Relaxed structures: ZnSe/ZnS0.5625Se0.1875Te0.25 on GaAs(110)

Each layer is strained to the substrate's lattice, and an alloy is one quasirandom cell.

A superlattice of the two layers (S18Se38Te8Zn64), relaxed in r2SCAN:
128
Lattice="7.9917 0 0 0 11.302 0 0 0 31.7237" pbc="T T T"
Zn 4.012 0.142 0.924
Se 5.989 4.193 1.033
Se 2.054 9.952 1.024
Se 2.045 4.199 1.1
Zn 0.025 5.563 1.146
Se 5.978 9.968 1.111
Zn 0.026 11.297 1.123
Zn 4.019 5.613 1.169
Se 4.02 1.408 3.032
Zn 6.011 2.812 3.05
Zn 2.03 8.495 3.016
Se 0.024 1.417 3.103
Zn 2.029 2.804 3.09
Se 0.024 7.078 3.063
Se 4.021 7.082 3.098
Zn 6.012 8.492 3.067
Se 6.021 4.243 5.044
Se 2.021 9.885 5.041
Zn 4.02 11.294 5.031
Se 2.021 4.248 5.064
Zn 0.025 5.664 5.062
Zn 4.022 5.652 5.079
Se 6.021 9.892 5.07
Zn 0.027 11.299 5.081
Se 4.02 1.413 7.032
Zn 6.018 2.828 7.047
Zn 2.024 8.48 7.049
Se 0.025 1.419 7.064
Zn 2.025 2.827 7.054
Se 0.024 7.07 7.057
Se 4.02 7.068 7.067
Zn 6.018 8.478 7.061
Zn 4.018 0.005 9.038
Zn 0.022 5.647 9.041
Zn 0.023 0.001 9.053
Se 2.02 4.237 9.052
Se 6.014 4.235 9.052
Zn 4.018 5.648 9.054
Se 2.021 9.892 9.051
Se 6.014 9.895 9.051
Se 0.011 1.418 11.043
Se 4.006 1.412 11.043
Zn 2.012 2.826 11.05
Se 0.01 7.068 11.03
Se 4.006 7.065 11.044
Zn 6.003 8.477 11.043
Zn 6.004 2.827 11.059
Zn 2.011 8.48 11.055
Zn 3.984 0.002 13.044
Zn 7.982 0.003 13.031
Se 1.988 4.236 13.045
Zn 3.985 5.654 13.036
Zn 7.982 5.658 13.02
Se 5.984 9.89 13.035
Se 5.984 4.234 13.064
Se 1.988 9.886 13.06
Se 7.968 1.399 15.032
Zn 1.977 2.824 15.049
Se 3.972 7.067 15.031
Se 7.969 7.065 15.016
Zn 5.968 8.501 15.049
Se 3.974 1.394 15.056
Zn 5.967 2.829 15.084
Zn 1.974 8.506 15.093
S 1.982 4.218 16.925
Zn 3.964 5.532 16.944
Zn 7.969 5.492 16.904
S 5.96 9.894 16.935
S 5.958 4.215 16.975
S 1.982 9.894 16.994
Zn 3.971 11.218 17.031
Zn 7.962 11.203 16.985
S 7.975 1.471 18.746
Zn 5.9 8.344 18.705
S 3.967 1.459 18.833
Zn 1.982 2.749 18.759
Zn 5.962 2.772 18.846
S 3.966 7.004 18.773
Se 7.979 7.012 18.811
Zn 2.052 8.411 18.829
Zn 0.079 0.097 20.606
Zn 4.04 5.588 20.634
Zn 7.899 5.485 20.72
Zn 3.908 0.247 20.841
Se 2.013 4.178 20.756
S 5.931 4.167 20.764
Te 5.945 9.948 20.753
Se 2.03 9.96 20.765
Te 7.984 1.451 22.813
Zn 5.842 2.933 22.806
Te 3.964 7.027 22.809
Te 7.98 7.021 22.821
S 3.982 1.472 22.859
Zn 2.134 2.91 22.871
Zn 1.974 8.694 22.864
Zn 5.973 8.628 22.973
Zn 3.976 0.046 24.794
S 2.016 4.183 24.83
S 5.944 4.18 24.819
S 2.016 9.958 24.836
Zn 7.983 5.418 24.851
Zn 3.97 5.494 24.903
S 5.937 9.964 24.858
Zn 7.968 11.199 24.91
Zn 5.908 8.362 26.595
S 3.979 1.463 26.687
S 7.98 1.466 26.666
Zn 1.989 2.726 26.654
Zn 5.97 2.763 26.7
Se 0 7.022 26.703
S 3.984 7.016 26.678
Zn 2.077 8.424 26.652
Zn 0.089 0.092 28.528
Zn 4.06 5.59 28.533
Se 2.028 4.192 28.627
S 5.951 4.177 28.605
Zn 7.914 5.495 28.626
Se 2.043 9.959 28.604
Zn 3.92 0.233 28.69
Te 5.961 9.944 28.659
Zn 5.856 2.933 30.621
Te 0.011 1.476 30.714
S 3.995 1.496 30.693
Zn 2.147 2.926 30.731
Te 0.032 7.012 30.734
Te 4.002 7.016 30.714
Zn 2.016 8.661 30.67
Zn 6.018 8.591 30.852
